Relaxed point defects in CdTe (F-43m)

Each is one defect in a periodic cell, named by the atoms that it adds and removes. Nearby atoms may have rearranged, and its site needn't be the most stable one. Unless it was free, the lattice is the bulk crystal's, which may come from another functional.

One interstitial P atom (Cd27PTe27, charge -3), relaxed in r2SCAN:
55
Lattice="9.8365 0 -9.8365 0 9.8365 -9.8365 9.8365 9.8365 0" pbc="T T T"
Te 14.803 14.77 -18.343
Te 11.482 11.485 -18.028
Te 18.048 18.044 -18.046
Cd 16.225 13.264 -16.223
Cd 13.329 16.187 -16.183
P 14.742 14.66 -14.764
Te 18.336 14.763 -14.796
Te 14.749 18.339 -14.766
Te 11.456 8.213 -14.729
Te 14.758 11.122 -14.741
Te 8.217 11.461 -14.733
Te 11.165 14.773 -14.711
Cd 13.279 13.268 -13.279
Cd 16.165 16.182 -13.343
Cd 13.103 6.586 -13.098
Cd 6.565 13.119 -13.112
Cd 9.81 9.823 -13.019
Te 8.088 8.078 -11.589
Te 11.458 4.94 -11.455
Te 14.727 8.215 -11.452
Te 4.948 11.46 -11.456
Te 11.525 11.506 -11.536
Te 18.033 11.483 -11.48
Te 8.22 14.708 -11.454
Te 11.465 18.042 -11.466
Te 14.711 14.765 -11.17
Cd 6.663 9.822 -9.863
Cd 9.842 0.032 -9.835
Cd 6.565 3.283 -9.781
Cd 9.833 6.684 -9.843
Cd 13.016 9.83 -9.814
Cd 9.836 13.013 -9.829
Cd 3.239 6.592 -9.744
Te 8.218 4.941 -8.22
Te 4.945 8.216 -8.219
Te 14.726 11.464 -8.219
Te 11.455 14.71 -8.215
Te 11.569 8.089 -8.103
Te 8.135 11.503 -8.134
Cd 9.865 9.83 -6.651
Cd 6.583 0.088 -6.586
Cd 3.28 3.286 -6.557
Cd 9.784 3.287 -6.562
Cd 0.088 6.591 -6.594
Cd 6.578 6.586 -6.577
Cd 3.256 9.771 -6.581
Te 4.924 4.935 -4.919
Te 8.219 8.215 -4.948
Te 11.46 11.463 -4.943
Cd 3.258 0.085 -3.253
Cd 0.06 3.285 -3.271
Cd 9.743 6.595 -3.237
Cd 6.593 9.761 -3.245
Cd 3.279 3.284 -0.052
Cd 6.603 6.594 -0.091

One interstitial P atom (Cd27PTe27, charge -1), loosely relaxed in r2SCAN:
55
Lattice="9.8365 0 -9.8365 0 9.8365 -9.8365 9.8365 9.8365 0" pbc="T T T"
Te 14.864 14.753 -18.081
Te 11.571 11.577 -18
Te 17.878 18.057 -17.879
Cd 13.17 16.306 -16.405
Cd 16.221 19.549 -16.218
Te 11.534 14.572 -14.864
Te 18.1 14.753 -14.88
Te 11.498 8.149 -14.832
Te 8.162 11.401 -14.78
Te 14.825 11.364 -14.84
Te 14.639 17.94 -14.63
Cd 9.863 9.806 -13.172
Cd 13.182 13.013 -13.187
Cd 16.433 16.306 -13.181
Cd 10.118 16.469 -13.241
Cd 6.606 13.102 -13.121
P 12.209 17.553 -12.212
Te 17.988 11.571 -11.594
Te 14.891 14.555 -11.558
Te 8.287 14.725 -11.628
Te 11.516 4.937 -11.521
Te 14.813 8.144 -11.501
Te 8.206 8.152 -11.533
Te 11.513 11.406 -11.518
Te 4.952 11.5 -11.467
Te 10.402 17.702 -10.376
Cd 13.297 16.466 -10.168
Cd 9.866 6.578 -9.865
Cd 6.608 9.839 -9.868
Cd 13.164 9.806 -9.861
Cd 9.917 13.175 -9.904
Cd 6.725 16.377 -9.907
Cd 6.574 3.219 -9.777
Cd 9.612 0.468 -9.632
Te 4.962 8.143 -8.288
Te 8.286 11.467 -8.273
Te 11.657 14.731 -8.31
Te 8.226 4.899 -8.227
Te 11.531 8.147 -8.201
Te 14.782 11.394 -8.169
Cd 9.928 16.373 -6.749
Cd 9.78 3.229 -6.559
Cd 6.582 6.547 -6.585
Cd 3.306 9.771 -6.648
Cd 9.887 9.838 -6.588
Cd 6.611 13.063 -6.608
Cd 13.124 13.096 -6.613
Te 4.96 4.869 -4.964
Te 8.28 8.145 -4.962
Te 11.494 11.486 -4.935
Cd 3.343 6.56 -3.355
Cd 0.034 3.351 -3.348
Cd 6.624 9.763 -3.315
Cd 3.144 0.11 -3.106
Cd 3.34 3.359 -0.022

One interstitial P atom (Cd27PTe27, charge +1), relaxed in r2SCAN:
55
Lattice="9.8365 0 -9.8365 0 9.8365 -9.8365 9.8365 9.8365 0" pbc="T T T"
Te 18.012 18.008 -18.06
Te 11.482 11.481 -18.042
Te 14.764 14.739 -18.047
Cd 13.083 9.849 -16.38
Te 11.449 8.178 -14.778
Te 8.188 11.479 -14.751
Te 14.75 11.451 -14.769
Te 11.446 14.723 -14.786
Te 18.046 14.679 -14.811
Te 14.735 17.953 -14.808
Cd 13.046 13.056 -13.185
Cd 6.76 6.544 -13.134
Cd 9.852 9.855 -13.146
P 13.816 17.101 -12.414
Te 11.465 4.899 -11.502
Te 8.244 8.21 -11.476
Te 14.727 8.174 -11.506
Te 4.941 11.514 -11.451
Te 11.46 11.454 -11.48
Te 18.007 11.461 -11.497
Te 8.182 14.736 -11.472
Te 14.697 14.695 -11.541
Te 11.425 17.952 -11.5
Cd 9.862 6.557 -9.852
Cd 6.514 9.779 -9.877
Cd 13.106 9.821 -9.865
Cd 9.788 13.068 -9.858
Cd 9.789 0.063 -9.782
Cd 6.608 3.275 -9.784
Cd 13.106 3.316 -9.841
Cd 3.26 6.535 -9.641
Te 8.198 4.949 -8.199
Te 4.915 8.201 -8.153
Te 11.473 8.189 -8.214
Te 8.16 11.415 -8.231
Te 14.731 11.46 -8.222
Te 11.417 14.678 -8.185
Cd 6.615 0.059 -6.61
Cd 9.811 3.272 -6.583
Cd 13.062 6.498 -6.617
Cd 9.797 9.798 -6.596
Cd 6.533 13.07 -6.598
Cd 9.823 16.394 -6.572
Cd 6.543 6.553 -6.535
Cd 13.111 13.098 -6.55
Te 11.432 11.442 -4.958
Te 4.893 4.9 -4.929
Te 8.181 8.184 -4.921
Cd 3.294 0.177 -3.27
Cd 6.552 3.311 -3.291
Cd 9.78 6.497 -3.332
Cd 3.253 6.556 -3.306
Cd 6.534 9.82 -3.29
Cd 9.842 13.098 -3.279
Cd 6.525 6.557 -0.039

One interstitial P atom (Cd27PTe27, charge -2, atomic moments summing to 0.6 μB), relaxed in r2SCAN:
55
Lattice="9.8365 0 -9.8365 0 9.8365 -9.8365 9.8365 9.8365 0" pbc="T T T"
Te 14.821 14.757 -18.229
Te 11.489 11.479 -18.017
Te 18.048 18.056 -18.038
Cd 16.238 13.171 -16.231
Cd 13.313 16.33 -16.187
Te 18.235 14.745 -14.817
P 14.739 14.766 -14.77
Te 14.752 18.425 -14.758
Te 11.442 8.176 -14.733
Te 14.758 11.137 -14.749
Te 8.238 11.485 -14.726
Te 11.267 14.757 -14.688
Cd 13.269 13.173 -13.279
Cd 16.179 16.31 -13.34
Cd 13.108 6.567 -13.101
Cd 6.561 13.116 -13.111
Cd 9.811 9.814 -13.037
Te 8.105 8.084 -11.571
Te 11.463 4.923 -11.458
Te 11.518 11.482 -11.527
Te 18.025 11.476 -11.489
Te 8.212 14.711 -11.455
Te 11.468 18.055 -11.469
Te 14.735 8.175 -11.436
Te 4.947 11.487 -11.431
Te 14.695 14.746 -11.287
Cd 6.64 9.813 -9.863
Cd 9.842 0.04 -9.834
Cd 6.558 3.294 -9.82
Cd 13.122 3.298 -9.846
Cd 3.231 6.568 -9.793
Cd 9.832 6.648 -9.842
Cd 13.039 9.823 -9.815
Cd 9.839 13.027 -9.834
Te 8.212 4.923 -8.215
Te 4.939 8.175 -8.236
Te 8.149 11.481 -8.153
Te 14.726 11.486 -8.241
Te 11.463 14.713 -8.218
Te 11.551 8.1 -8.12
Cd 6.607 0.14 -6.605
Cd 3.28 3.282 -6.558
Cd 9.818 3.298 -6.552
Cd 0.056 6.566 -6.606
Cd 6.571 6.567 -6.569
Cd 3.244 9.733 -6.594
Cd 9.86 9.823 -6.631
Te 4.919 4.917 -4.918
Te 8.233 8.177 -4.941
Te 11.437 11.485 -4.946
Cd 0.025 3.296 -3.279
Cd 3.234 0.14 -3.229
Cd 9.78 6.573 -3.22
Cd 6.601 9.727 -3.236
Cd 6.618 6.573 -0.045

One interstitial P atom (Cd27PTe27, atomic moments summing to 0.6 μB), loosely relaxed in r2SCAN:
55
Lattice="9.8365 0 -9.8365 0 9.8365 -9.8365 9.8365 9.8365 0" pbc="T T T"
Te 14.849 14.728 -18.086
Te 11.564 11.559 -17.986
Te 17.92 18.062 -17.914
Cd 13.198 16.352 -16.446
Cd 16.281 19.624 -16.269
Te 11.575 14.611 -14.871
Te 18.094 14.731 -14.865
Te 11.502 8.164 -14.806
Te 8.184 11.43 -14.759
Te 14.828 11.372 -14.841
Te 14.72 17.961 -14.701
Cd 9.866 9.815 -13.153
Cd 13.188 13.007 -13.181
Cd 10.046 16.329 -13.243
Cd 16.469 16.339 -13.187
Cd 6.569 13.106 -13.133
P 12.225 17.518 -12.188
Te 17.967 11.579 -11.593
Te 14.899 14.587 -11.582
Te 8.254 14.721 -11.582
Te 11.516 4.932 -11.514
Te 8.219 8.158 -11.524
Te 14.806 8.161 -11.5
Te 11.516 11.426 -11.514
Te 4.932 11.467 -11.487
Te 10.443 17.737 -10.499
Cd 13.277 16.309 -10.062
Cd 9.872 6.571 -9.866
Cd 6.602 9.832 -9.88
Cd 13.157 9.815 -9.861
Cd 9.903 13.144 -9.893
Cd 6.659 16.384 -9.884
Cd 6.563 3.249 -9.774
Cd 9.551 0.502 -9.593
Te 4.945 8.135 -8.304
Te 8.275 11.448 -8.268
Te 11.594 14.735 -8.272
Te 8.229 4.909 -8.224
Te 11.528 8.156 -8.213
Te 14.767 11.422 -8.181
Cd 9.903 16.387 -6.664
Cd 9.783 3.257 -6.551
Cd 6.592 6.566 -6.588
Cd 3.319 9.762 -6.629
Cd 9.891 9.831 -6.592
Cd 6.617 13.058 -6.616
Cd 13.138 13.111 -6.586
Te 4.957 4.9 -4.962
Te 8.299 8.139 -4.944
Te 11.493 11.479 -4.94
Cd 0.048 3.342 -3.335
Cd 3.334 6.561 -3.333
Cd 6.619 9.762 -3.322
Cd 3.211 0.059 -3.222
Cd 3.328 3.33 -0.04

One interstitial P atom (Cd64PTe64, charge +3), relaxed in r2SCAN:
129
Lattice="-13.1153 0 13.1153 0 13.1153 13.1153 -13.1153 13.1153 0" pbc="T T T"
Cd -9.823 6.558 3.296
Cd -3.438 6.695 3.421
Cd -13.184 16.468 3.501
Cd -9.533 12.832 3.583
Te -4.943 4.894 4.936
Te -8.198 8.215 4.92
Te -11.528 11.464 4.933
Te -14.792 14.727 4.947
Cd -3.29 9.841 6.548
Cd -6.561 6.587 6.558
Cd -9.826 9.851 6.566
Cd -13.122 13.14 6.605
Cd -16.408 16.4 6.594
Cd -9.861 16.419 6.613
Cd -13.13 19.683 6.595
Te -8.181 4.892 8.176
Te -11.502 8.218 8.191
Te -4.922 8.21 8.198
Te -14.766 11.478 8.191
Te -8.185 11.495 8.191
Te -18.038 14.737 8.194
Te -11.479 14.763 8.216
Te -14.759 18.031 8.202
Cd -3.564 12.827 9.553
Cd -9.692 6.694 9.684
Cd -16.409 6.6 9.823
Cd -3.297 6.555 9.821
Cd -6.569 9.843 9.831
Cd -13.117 9.884 9.837
Cd -16.392 13.12 9.84
Cd -9.835 13.116 9.838
Cd -19.636 16.401 9.825
Cd -9.84 19.674 9.84
Cd -13.122 22.888 9.843
Cd -13.126 16.406 9.856
Cd -6.609 16.42 9.862
Te -21.286 14.731 11.439
Te -11.5 4.922 11.494
Te -14.789 8.245 11.45
Te -8.195 8.207 11.501
Te -18.044 11.481 11.465
Te -11.477 11.491 11.479
Te -4.935 11.457 11.531
Te -14.758 14.753 11.475
Te -8.213 14.764 11.481
Te -18.032 18.034 11.475
Te -11.473 18.037 11.473
Te -14.758 21.28 11.474
P -13.124 3.301 13.107
Cd -13.123 6.764 13.117
Cd -16.404 9.887 13.118
Cd -9.84 9.878 13.115
Cd -19.63 13.143 13.109
Cd -13.118 13.137 13.117
Cd -6.608 13.135 13.12
Cd -16.377 16.405 13.106
Cd -9.856 16.407 13.125
Cd -22.728 16.468 13.054
Cd -13.114 19.649 13.117
Cd -19.634 19.688 13.105
Cd -6.601 19.693 13.126
Cd -16.383 22.892 13.11
Cd -9.85 22.896 13.12
Cd -13.123 25.953 13.102
Cd -3.513 16.467 13.169
Te -24.75 14.906 14.597
Te -14.745 4.924 14.736
Te -18.049 8.218 14.731
Te -21.3 11.464 14.702
Te -11.453 8.239 14.787
Te -14.757 11.49 14.755
Te -8.192 11.472 14.765
Te -4.954 14.731 14.786
Te -18.015 14.762 14.753
Te -11.474 14.753 14.757
Te -14.757 18.035 14.757
Te -8.203 18.038 14.756
Te -21.278 18.08 14.784
Te -18.034 21.312 14.765
Te -11.474 21.286 14.759
Te -14.797 24.548 14.792
Cd -9.828 6.59 16.404
Cd -19.67 9.853 16.407
Cd -13.125 9.88 16.398
Cd -16.396 13.115 16.398
Cd -9.844 13.114 16.388
Cd -3.305 13.106 16.41
Cd -19.619 16.419 16.37
Cd -13.106 16.405 16.376
Cd -6.604 16.4 16.401
Cd -16.388 19.674 16.39
Cd -19.674 22.949 16.398
Cd -13.111 22.903 16.378
Te -14.737 8.204 18.039
Te -18.044 11.495 18.047
Te -11.47 11.475 18.039
Te -8.199 14.737 18.034
Te -14.751 14.765 18.017
Te -11.476 18.036 18.031
Te -18.034 18.053 18.037
Te -21.307 21.317 18.04
Te -14.764 21.319 18.031
Te -18.042 24.582 18.037
Te -21.296 14.834 18.051
Te -24.564 18.077 18.066
Cd -13.113 13.138 19.626
Cd -16.37 16.42 19.622
Cd -9.833 16.397 19.632
Cd -13.104 19.696 19.631
Cd -9.835 9.835 19.67
Cd -6.56 13.109 19.671
Cd -19.664 13.159 19.685
Cd -19.671 19.687 19.674
Cd -16.399 22.957 19.669
Te -14.703 11.456 21.296
Te -11.448 14.731 21.284
Te -18.03 14.833 21.317
Te -21.308 18.053 21.311
Te -14.786 18.091 21.277
Te -24.58 21.309 21.308
Te -18.041 21.326 21.305
Te -21.309 24.58 21.303
Cd -13.069 16.466 22.723
Cd -19.677 22.955 22.948
Cd -22.931 26.22 22.924
Te -24.549 24.541 24.543
Te -18.07 18.09 24.561
Te -21.315 21.316 24.58
Te -14.618 14.898 24.733

One interstitial P atom (Cd64PTe64, charge +2, atomic moments summing to 0.5 μB), relaxed in r2SCAN:
129
Lattice="-13.1153 0 13.1153 0 13.1153 13.1153 -13.1153 13.1153 0" pbc="T T T"
Cd -9.837 6.571 3.276
Cd -3.413 6.745 3.44
Cd -9.674 13.03 3.432
Cd -13.151 16.395 3.518
Te -4.926 4.908 4.923
Te -8.197 8.211 4.913
Te -11.5 11.494 4.913
Te -14.818 14.705 4.95
Cd -9.816 9.869 6.548
Cd -6.553 6.595 6.558
Cd -13.114 13.126 6.594
Cd -16.404 16.411 6.594
Cd -9.83 16.399 6.615
Cd -13.12 19.687 6.605
Te -8.188 4.91 8.186
Te -11.503 8.226 8.177
Te -4.912 8.206 8.203
Te -14.768 11.48 8.19
Te -8.194 11.49 8.202
Te -18.041 14.75 8.189
Te -11.482 14.759 8.213
Te -14.757 18.034 8.208
Cd -9.67 6.75 9.695
Cd -3.275 6.57 9.841
Cd -0.011 9.828 9.833
Cd -13.114 9.887 9.831
Cd -6.529 9.875 9.83
Cd -16.39 13.135 9.837
Cd -9.836 13.127 9.845
Cd -3.291 13.114 9.824
Cd -19.636 16.412 9.825
Cd -6.576 16.393 9.84
Cd -9.844 19.679 9.849
Cd -13.118 16.406 9.853
Te -14.809 8.232 11.417
Te -21.279 14.706 11.41
Te -11.466 4.926 11.471
Te -8.163 8.238 11.514
Te -18.035 11.48 11.459
Te -11.481 11.489 11.479
Te -4.909 11.493 11.49
Te -14.755 14.757 11.475
Te -8.206 14.763 11.482
Te -18.023 18.035 11.473
Te -11.476 18.038 11.478
Te -14.753 21.311 11.477
Cd -13.128 6.81 13.1
Cd -3.281 9.827 13.104
Cd -16.395 9.886 13.112
Cd -9.832 9.891 13.117
Cd -0.053 13.039 13.063
Cd -19.632 13.128 13.11
Cd -13.113 13.139 13.116
Cd -6.578 13.122 13.107
Cd -22.708 16.4 13.076
Cd -16.377 16.406 13.111
Cd -9.849 16.403 13.116
Cd -3.374 16.361 13.076
Cd -19.626 19.688 13.111
Cd -13.117 19.674 13.113
Cd -6.594 19.679 13.116
Cd -9.849 22.937 13.115
P -12.731 3.691 13.5
Te -18.048 8.223 14.724
Te -21.311 11.491 14.723
Te -14.75 11.489 14.749
Te -24.607 14.777 14.734
Te -18.015 14.759 14.747
Te -14.761 4.923 14.76
Te -11.444 8.235 14.789
Te -8.192 11.489 14.767
Te -11.475 14.759 14.755
Te -4.942 14.754 14.768
Te -14.752 18.038 14.753
Te -8.211 18.041 14.755
Te -21.269 18.059 14.782
Te -18.024 21.323 14.762
Te -11.475 21.309 14.753
Te -14.763 24.58 14.762
Cd -6.566 9.835 16.39
Cd -19.676 9.867 16.409
Cd -13.116 9.894 16.403
Cd -16.383 13.128 16.393
Cd -9.84 13.135 16.39
Cd -3.321 13.084 16.369
Cd -19.611 16.4 16.399
Cd -13.113 16.403 16.381
Cd -6.591 16.408 16.388
Cd -22.941 19.676 16.406
Cd -16.379 19.681 16.386
Cd -13.111 22.938 16.381
Te -18.026 11.489 18.034
Te -11.464 11.491 18.04
Te -14.748 14.763 18.024
Te -8.196 14.76 18.035
Te -11.474 18.042 18.018
Te -18.017 18.051 18.039
Te -21.314 21.31 18.033
Te -14.752 21.326 18.031
Te -18.049 24.581 18.034
Te -14.717 8.237 18.068
Te -21.272 14.809 18.07
Te -24.566 18.058 18.075
Cd -9.842 16.409 19.64
Cd -13.113 19.678 19.636
Cd -9.841 9.835 19.666
Cd -16.4 9.875 19.701
Cd -19.642 13.12 19.701
Cd -13.122 13.126 19.655
Cd -6.567 13.117 19.664
Cd -16.388 16.395 19.655
Cd -19.676 19.676 19.669
Cd -16.4 22.955 19.665
Te -14.74 11.493 21.32
Te -18.023 14.78 21.321
Te -11.462 14.758 21.292
Te -21.307 18.049 21.326
Te -14.754 18.053 21.292
Te -24.584 21.322 21.321
Te -18.043 21.319 21.302
Te -21.312 24.582 21.298
Cd -9.861 13.085 22.91
Cd -13.151 16.364 22.863
Cd -16.432 19.654 22.912
Cd -19.679 22.956 22.945
Te -14.759 14.769 24.587
Te -18.055 18.053 24.588
Te -21.315 21.324 24.59
Te -24.585 24.581 24.582
